Relaxed structures: amorphous Hf74Y15Ti11 oxide

A learned potential made each cell by melting and quenching, and DFT then relaxed it at 0 K.

A cell of the glass, with its volume free (Hf25O67Ti4Y6), relaxed in r2SCAN+rVV10:
102
Lattice="10.9182 0 0 0 10.9182 0 0 0 10.9182" pbc="T T T"
Ti 9.842 0.5 0.056
O 6.716 4.807 0.061
O 0.796 10.809 0.24
Hf 2.25 4.05 0.273
O 5.076 10.81 0.266
O 5.239 7.016 0.635
Hf 6.956 0.77 0.84
O 4.172 4.763 0.757
O 1.576 6.048 0.787
O 8.539 6.798 0.757
Ti 10.54 6.375 1.034
O 3.636 8.829 1.143
O 10.436 1.842 1.222
Hf 8.336 8.766 1.187
O 7.696 2.58 1.414
Hf 5.856 3.542 1.4
Hf 1.625 9.324 1.384
O 8.711 10.769 1.458
O 10.581 8.171 1.69
O 2.747 0.179 1.856
Hf 3.571 6.733 1.863
O 6.421 9.565 1.935
O 2.256 3.018 1.974
O 10.035 5.049 2.138
Hf 4.607 10.651 2.343
Hf 1.134 1.322 2.464
O 5.699 1.405 2.511
Hf 9.353 3.005 2.634
O 2.038 7.97 2.904
O 0.515 10.346 2.945
O 5.338 4.113 3.241
O 8.464 8.188 3.181
O 2.989 5.392 3.277
O 0.245 2.827 3.508
O 4.652 7.29 3.458
O 7.944 4.037 3.553
Hf 10.524 8.698 3.783
O 8.861 1.525 3.927
Hf 2.077 3.758 4.047
Y 8.62 5.973 4.009
O 4.453 9.768 4.067
O 2.306 1.604 4.29
Y 6.535 8.738 4.377
Y 6.688 2.419 4.514
Hf 4.818 5.484 4.597
Hf 3.033 8.451 4.631
O 10.408 6.971 4.83
O 6.696 6.556 4.986
O 7.075 10.785 4.981
O 0.772 4.592 5.256
O 1.14 8.848 5.26
O 9.51 9.435 5.316
O 3.452 4.223 5.495
Hf 9.019 0.458 5.611
O 4.913 1.713 5.695
O 5.977 4.221 5.846
O 8.932 4.979 6.005
O 3.678 7.13 5.96
Hf 2.086 0.774 6.079
O 0.151 0.734 6.17
O 3.218 9.978 6.277
O 7.881 1.991 6.457
Ti 10.593 4.699 6.607
Hf 10.774 7.948 6.642
O 5.766 8.774 6.672
Y 5.922 0.097 6.848
Hf 4.511 3.238 6.933
Y 7.193 5.726 7.117
O 2.493 2.433 7.182
O 8.786 7.538 7.365
Hf 3.96 8.509 7.515
O 10.629 3.162 7.577
O 0.372 6.155 7.594
O 8.013 10.668 7.644
O 10.35 9.453 7.913
O 1.732 8.253 8.037
O 5.319 4.66 8.242
O 5.235 1.751 8.256
Y 8.679 2.315 8.403
Hf 8.453 9.057 8.635
O 2.189 0.353 8.677
Hf 1.147 2.315 8.78
O 8.381 4.477 8.78
O 4.61 10.017 8.862
O 10.548 1.018 9.21
O 6.966 6.697 9.223
O 4.367 7.491 9.207
Hf 0.822 9.91 9.238
Hf 1.333 6.606 9.381
O 2.885 5.367 9.513
Hf 4.188 1.032 9.702
Hf 4.975 5.654 9.909
O 2.849 2.49 10.031
O 0.645 3.767 10.069
Ti 8.112 5.672 10.134
O 10.339 6.253 10.119
O 8.184 1.104 10.197
O 9.659 9.489 10.321
O 7.157 9.143 10.353
O 1.453 8.386 10.478
Hf 5.177 8.806 10.601
O 5.445 2.224 10.899

A cell of the glass, with its volume free (Hf26O66Ti4Y4), relaxed in r2SCAN+rVV10:
100
Lattice="10.6815 0 0 0 10.6815 0 0 0 10.6815" pbc="T T T"
O 6.273 6.507 0.026
O 9.143 1.735 0.105
O 0.504 3.938 0.155
Hf 4.461 7.414 0.231
O 8.072 9.107 0.271
O 5.067 4.243 0.535
Y 0.648 1.593 1.007
O 3.891 0.253 1.335
O 2.891 6.289 1.314
Hf 1.279 7.715 1.296
O 7.214 0.6 1.415
Hf 9.693 4.715 1.39
O 7.769 3.772 1.496
Ti 8.402 1.925 1.731
O 2.415 3.249 1.81
O 5.122 8.476 1.821
Hf 8.379 9.578 2.131
O 10.121 2.935 2.316
Hf 5.935 4.197 2.262
O 0.443 6.063 2.256
O 9.745 0.381 2.413
O 10.441 8.599 2.468
Ti 3.977 9.59 2.698
O 1.687 0.86 2.8
O 2.221 8.894 2.775
O 8.053 7.688 2.909
Hf 3.489 2.005 3.031
O 5.597 2.292 2.978
Hf 2.268 5.05 2.969
O 5.756 5.928 3.213
O 9.104 5.183 3.421
O 4.049 4.09 3.499
O 6.86 9.902 3.531
Hf 0.591 10.099 3.661
O 8.061 2.189 3.765
Hf 9.786 7.08 3.809
O 4.35 0.291 3.996
Hf 6.33 7.849 4.001
O 4.437 8.455 4.232
Hf 9.682 3.399 4.257
O 0.987 4.202 4.303
O 3.022 6.303 4.315
Hf 6.489 0.994 4.393
O 9.65 9.338 4.75
O 2.8 2.179 4.868
O 0.746 7.362 4.993
Hf 4.734 5.295 5.143
O 1.941 9.956 5.216
O 6.455 6.392 5.447
Hf 2.791 8.038 5.423
O 10.646 2.112 5.498
O 8.999 6.821 5.689
O 7.963 0.629 5.848
O 6.843 8.773 5.865
Hf 3.432 0.497 5.988
O 8.687 3.788 6.041
O 5.329 1.358 6.147
Hf 1.627 3.318 6.181
O 5.967 4.023 6.214
O 3.256 4.48 6.306
Hf 8.668 9.519 6.506
O 4.201 6.849 6.618
O 4.136 9.4 6.633
Ti 10.601 6.845 6.718
O 0.718 5.185 6.814
Hf 7.585 5.372 6.77
Hf 9.091 1.964 6.947
O 2.347 1.68 7.22
O 1.816 7.667 7.236
O 10.035 0.231 7.476
Hf 5.654 8.38 7.505
Hf 5.809 2.566 7.766
Hf 2.736 5.836 7.808
O 10.011 8.34 7.819
O 9.267 5.87 7.93
O 7.58 1.754 8.249
O 10.502 2.779 8.209
O 6.542 6.619 8.159
O 7.426 9.283 8.269
O 2.344 10.137 8.447
O 1.97 4.062 8.522
O 7.066 4.209 8.549
Hf 0.955 1.02 8.574
O 4.604 3.732 8.802
Hf 10.671 4.74 9.008
Hf 1.014 8.617 9.073
O 5.193 0.971 9.192
O 1.19 6.402 9.173
O 3.999 6.077 9.384
Ti 5.794 5.116 9.49
O 4.915 8.88 9.487
Y 8.371 7.433 9.603
Y 7.384 0.259 9.864
Hf 3.684 10.61 9.972
O 2.344 1.625 10.092
O 0.408 10.477 10.052
Y 2.987 3.803 10.401
O 9.187 5.533 10.39
O 10.569 7.947 10.607
O 2.599 8.596 10.622

A cell of the glass, with its volume free (Hf25O65Ti3Y6), relaxed in r2SCAN+rVV10:
99
Lattice="10.6423 0 0 0 10.6423 0 0 0 10.6423" pbc="T T T"
O 8.83 2.72 0.158
O 1.36 4.052 0.222
O 9.541 5.456 0.173
O 6.938 5.603 0.522
O 0.398 9.976 0.751
O 3.867 4.44 1.026
Hf 10.076 1.104 1.061
Hf 2.563 2.803 1.132
O 8.996 7.843 1.138
Hf 7.311 9.955 1.116
O 6.176 3.185 1.167
O 4.011 9.795 1.329
Y 5.015 7.703 1.392
Y 0.72 8.059 1.57
Y 8.415 4.316 1.708
O 2.587 6.762 1.755
O 1.094 1.786 2.047
O 6.81 8.488 2.467
O 3.957 1.611 2.588
O 6.801 0.779 2.689
Ti 5.883 2.422 2.693
O 8.918 9.941 2.711
O 9.337 2.015 2.79
O 5.227 6.073 2.816
Hf 3.4 5.343 2.889
Ti 8.459 7.814 2.865
O 2.329 3.644 3.13
O 1.658 9.416 3.123
O 10.269 4.738 3.158
O 7.913 6.117 3.243
Hf 3.45 10.163 3.319
O 4.485 8.526 3.534
Hf 0.364 2.921 3.63
O 7.293 3.529 3.564
O 10.325 7.415 3.64
O 4.822 3.736 3.866
Hf 8.425 0.631 4.17
Hf 6.35 5.197 4.23
Hf 3.396 2.422 4.63
O 1.528 1.619 4.685
Ti 10.507 5.697 4.778
O 4.434 0.711 4.94
O 3.417 5.961 4.874
Y 0.72 8.803 5.07
O 9.688 2.392 5.244
O 1.057 4.361 5.274
O 6.322 6.969 5.396
Hf 4.424 7.702 5.354
O 7.408 9.895 5.446
O 9.934 10.468 5.442
O 7.035 1.76 5.457
O 2.88 9.131 5.451
O 9.064 5.121 5.74
O 1.058 6.719 6.041
Hf 8.105 3.267 6.203
O 6.666 4.634 6.223
Hf 5.921 0.306 6.398
O 3.494 3.388 6.374
O 9.387 7.796 6.358
Hf 0.413 1.492 6.557
Hf 2.56 5.234 6.743
O 2.306 0.886 6.831
O 5.031 9.098 6.8
Hf 7.745 6.401 6.89
Hf 8.691 9.58 7.16
O 3.843 6.838 7.292
O 1.186 9.012 7.518
Hf 3.09 9.786 7.451
O 1.152 2.917 7.798
O 7.236 8.165 7.783
O 7.319 0.36 7.9
O 10.059 0.361 7.886
O 4.55 0.828 7.946
O 8.767 2.833 7.989
Hf 0.202 7.241 8.011
Hf 3.099 2.376 8.218
O 1.247 5.522 8.315
O 9.181 6.015 8.356
Hf 5.396 7.659 8.581
O 3.599 4.333 8.75
O 6.594 5.936 8.656
O 9.535 8.643 8.919
O 6.218 3.059 9.108
O 2.363 0.071 9.222
O 4.104 9.037 9.203
Y 10.358 3.806 9.397
Hf 0.455 10.08 9.41
Hf 7.592 1.71 9.451
O 1.118 7.707 9.919
O 0.368 1.544 10.031
O 4.553 6.533 10.136
Hf 8.224 6.778 10.086
Hf 4.237 0.103 10.231
O 3.589 2.035 10.242
Hf 5.473 4.557 10.162
Y 2.455 5.848 10.179
O 8.658 0.113 10.545
O 6.59 8.377 10.454
O 6.159 0.565 10.572

A cell of the glass, with its volume free (Hf25O64Ti4Y4), relaxed in r2SCAN+rVV10:
97
Lattice="10.536 0 0 0 10.536 0 0 0 10.536" pbc="T T T"
O 1.149 6.919 0.101
O 0.066 9.368 0.11
O 4.655 0.051 0.22
O 7.034 0.682 0.371
Ti 7.786 7.058 0.404
Hf 3.229 3.839 0.639
O 5.602 8.125 0.692
O 3.698 5.956 0.843
O 9.844 1.259 1.017
O 6.596 5.743 1.036
O 8.06 8.828 0.997
Hf 1.451 8.643 1.383
O 1.815 0.286 1.453
O 9.833 3.799 1.743
Hf 6.242 9.839 1.696
O 3.964 2.353 1.965
Hf 7.8 4.337 1.976
O 8.782 6.358 2.064
O 6.683 2.712 2.224
Hf 5.128 6.583 2.181
O 2.136 4.431 2.255
Hf 0.448 5.263 2.53
Ti 10.527 0.91 2.69
O 0.923 7.214 2.703
Hf 3.11 0.569 3.023
O 10.367 9.607 2.991
O 6.324 8.03 3.069
O 2.418 9.144 3.211
O 4.901 10.186 3.158
O 7.587 10.254 3.22
O 5.909 5.003 3.318
Y 8.522 8.176 3.392
Hf 5.174 3.077 3.494
O 1.406 1.717 3.631
O 9.316 1.66 3.834
O 4.176 7.017 3.946
O 8.263 4.299 4.003
Ti 0.96 8.548 4.305
O 3.765 1.832 4.511
O 3.712 4.344 4.49
O 0.559 4.641 4.472
O 10.006 7.375 4.84
Hf 5.17 8.693 4.793
Hf 7.656 0.778 4.925
O 6.106 2.186 5.118
Hf 2.233 3.084 5.094
Hf 9.569 3.279 5.161
O 3.654 10.075 5.446
O 1.886 7.329 5.472
Y 6.948 5.204 5.611
Hf 3.525 6.01 5.631
O 7 7.46 5.602
O 1.045 9.793 5.611
O 8.79 9.89 5.876
O 6.233 10.116 5.916
Hf 0.289 6.14 6.245
O 8.566 2.004 6.284
O 0.633 2.549 6.266
Hf 4.685 1.108 6.433
O 9.143 4.928 6.369
O 4.243 7.82 6.391
O 1.993 4.838 6.537
O 4.968 5.277 6.754
Hf 2.543 8.988 6.823
O 3.15 2.43 6.881
Hf 7.801 8.662 7.092
Y 10.183 0.715 7.292
O 9.465 7.135 7.501
O 7.039 4.441 7.744
O 1.657 7.118 8.025
O 5.678 1.609 8.1
O 3.784 10.11 8.071
O 1.179 9.663 8.202
Hf 1.891 3.424 8.277
O 10.497 4.307 8.539
O 6.573 9.227 8.518
O 9.137 9.445 8.541
Hf 8.671 5.249 8.556
Hf 5.448 5.251 8.743
O 0.92 1.75 8.865
O 4.397 7.076 8.929
O 9.002 1.536 9.119
O 3.179 4.87 9.106
O 7.016 6.536 9.143
Hf 0.106 8.036 9.05
Hf 4.892 8.95 9.44
O 3.427 2.243 9.725
Y 2.329 0.346 9.786
Ti 2.753 6.621 9.764
Hf 5.49 1.845 9.988
O 9.29 6.756 9.989
O 5.32 3.845 10.242
Hf 10.034 2.954 10.265
O 8.371 4.133 10.266
Hf 8.811 10.495 10.295
O 2.888 8.618 10.407
O 1.405 3.621 10.454

A cell of the glass, with its volume free (Hf25O67Ti4Y6), relaxed in r2SCAN+rVV10:
102
Lattice="10.7468 0 0 0 10.7468 0 0 0 10.7468" pbc="T T T"
O 6.575 9.663 0.044
Y 5.062 0.632 0.123
O 6.573 6.582 0.053
O 6.346 4.002 0.385
O 9.067 9.083 0.41
O 3.382 4.054 0.644
O 4.074 9.348 0.638
Hf 10.557 4.655 0.653
O 9.325 1.217 0.967
Hf 10.731 7.891 1.027
Hf 2.912 6.091 1.103
O 6.752 1.204 1.442
Hf 7.783 2.904 1.366
O 1.669 1.098 1.589
Hf 7.868 10.265 1.595
O 8.563 4.95 1.664
Hf 2.419 9.857 1.656
Hf 6.23 5.565 1.8
O 4.652 6.796 1.984
O 1.982 7.761 2.042
O 4.075 1.205 2.051
Hf 2.679 2.895 2.096
O 0.608 3.283 2.055
O 0.097 6.018 2.138
O 0.347 9.893 2.233
Hf 10.604 1.326 2.556
O 7.16 6.881 2.901
O 9.71 7.97 2.879
O 6.7 3.807 3.045
O 2.769 4.986 2.983
O 6.793 9.501 3.059
O 8.959 2.623 3.161
O 8.97 0.008 3.283
Hf 8.996 6.113 3.283
O 3.152 9.976 3.633
Y 5.436 7.94 3.895
Ti 10.364 9.422 3.912
O 3.462 2.732 3.994
Y 1.371 6.392 4.05
Hf 4.376 0.864 4.104
Ti 7.58 2.782 4.349
O 6.342 1.423 4.351
O 0.41 0.637 4.467
O 10.391 5.156 4.47
O 5.272 5.707 4.482
O 1.083 8.552 4.626
Ti 3.916 4.521 4.789
Hf 7.54 10.437 4.869
O 9.014 8.969 5.109
O 5.494 9.947 5.1
O 8.19 6.136 5.178
Ti 2.276 9.779 5.47
O 8.589 1.299 5.609
O 2.82 5.783 5.645
O 3.223 0.693 5.854
O 7.779 3.762 5.892
O 5.004 3.695 5.972
O 6.334 7.619 6.02
O 3.473 8.527 6.085
O 0.342 3.303 6.235
Hf 9.557 4.904 6.293
Hf 10.598 1.341 6.37
Hf 6.322 5.348 6.391
O 10.327 6.768 6.612
Hf 8.408 7.795 6.685
O 0.953 10.204 6.721
O 7.597 9.856 6.938
Hf 5.526 9.236 7.1
O 5.374 0.478 7.445
O 7.956 5.989 7.549
Hf 3.163 6.929 7.489
Y 7.066 1.997 7.707
O 4.858 5.912 7.677
Hf 3.598 1.443 7.884
O 9.38 2.244 7.851
O 1.251 1.522 7.995
O 3.131 3.378 8.054
Hf 1.148 3.639 8.146
O 1.802 5.581 8.101
O 6.588 4.04 8.261
O 10.126 4.823 8.332
O 1.591 8.1 8.251
O 9.443 8.259 8.399
O 4.241 8.496 8.502
Hf 0.123 6.73 8.653
O 6.727 8.35 8.661
Hf 1.342 10.003 8.844
O 10.206 10.602 9.185
O 3.055 0.196 9.327
O 4.983 2.098 9.292
Hf 8.229 9.614 9.334
Y 4.662 4.296 9.399
O 7.837 0.891 9.462
Y 7.887 5.28 9.616
Hf 9.838 1.75 9.712
O 0.634 3.163 10.062
O 3.917 6.447 10.151
Hf 5.26 8.037 10.216
O 9.671 6.51 10.432
O 8.933 3.49 10.501
O 1.22 6.068 10.663
O 1.245 9.156 10.709

A cell of the glass, with its volume free (Hf26O66Ti4Y4), relaxed in r2SCAN+rVV10:
100
Lattice="10.7588 0 0 0 10.7588 0 0 0 10.7588" pbc="T T T"
O 4.167 2.333 0.363
O 9.35 4.579 0.377
O 3.011 7.692 0.401
O 0.596 8.147 0.502
Hf 6.684 9.58 0.521
O 5.7 0.553 0.68
O 4.609 5.431 0.764
O 8.511 8.445 0.898
O 6.08 7.581 1.034
O 0.1 10.44 1.117
Hf 2.037 9.535 1.325
O 1.238 3.468 1.641
O 6.655 4.149 1.605
Hf 0.333 1.559 1.837
Y 2.695 5.735 1.789
O 4.041 9.743 1.881
O 2.232 0.752 1.971
Hf 4.238 1.133 2.173
O 9.013 1.934 2.188
Hf 8.586 3.912 2.221
Hf 5.951 5.947 2.394
O 6.804 9.708 2.533
O 8.032 5.958 2.747
Hf 8.287 8.041 2.881
O 4.141 7.041 2.953
O 5.834 1.936 3.085
O 10.289 4.39 3.316
O 10.226 7.275 3.379
Hf 4.931 8.961 3.541
O 1.494 9.381 3.478
O 3.247 2.624 3.586
O 9.3 9.699 3.569
Y 7.669 0.725 3.653
O 5.091 4.826 3.833
O 0.615 1.725 3.863
O 2.257 5.393 3.909
O 6.47 7.554 3.865
Hf 1.284 3.613 3.983
O 4.222 0.053 4.179
O 7.817 3.605 4.32
Ti 10.711 8.761 4.256
Hf 4.982 2.95 4.632
Y 9.187 5.541 4.781
Y 2.163 0.49 4.865
Hf 3.845 6.108 4.973
O 6.406 9.898 5.064
O 3.935 8.187 5.168
O 8.604 7.579 5.296
O 9.033 0.956 5.362
O 6.364 1.759 5.682
O 3.781 1.8 6.043
O 1.766 3.648 6.029
O 9.862 3.746 5.977
Hf 6.871 8.244 6.08
O 10.72 9.085 6.112
Hf 8.128 2.716 6.184
O 4.545 4.289 6.268
O 5.62 6.629 6.283
Hf 5.122 0.196 6.431
O 10.607 6.297 6.437
O 0.713 0.705 6.681
O 2.811 6.355 6.682
Ti 9.679 0.035 6.794
O 3.13 10.128 6.801
O 8.427 9.307 7.145
Ti 9.566 7.706 7.213
Hf 3.686 8.094 7.237
Hf 0.364 4.523 7.273
O 5.485 9.101 7.33
O 7.386 4.185 7.436
Hf 3.208 3.109 7.523
O 8.512 1.317 7.688
Hf 5.681 5.288 7.784
O 8.157 6.654 7.861
O 5.409 0.895 8.29
Hf 1.672 10.573 8.278
O 2.089 8.484 8.455
O 2.83 1.42 8.602
O 9.791 3.436 8.654
O 1.676 3.805 8.668
O 4.611 3.866 8.815
O 4.5 6.818 8.772
O 10.251 8.131 8.922
O 10.43 10.734 8.909
O 10.584 5.656 9.065
Hf 8.462 4.953 9.196
Hf 8.909 1.668 9.584
O 6.563 5.419 9.7
Hf 1.196 7.15 9.686
Hf 4.336 0.561 9.87
O 7.439 2.968 9.995
O 5.099 9.198 10.024
O 2.523 10.344 10.25
Hf 0.472 3.978 10.392
O 8.185 10.662 10.368
Ti 4.686 7.404 10.504
Hf 9.854 9.409 10.487
O 10.617 2.046 10.65
Hf 5.613 3.742 10.656
O 1.733 5.511 10.697
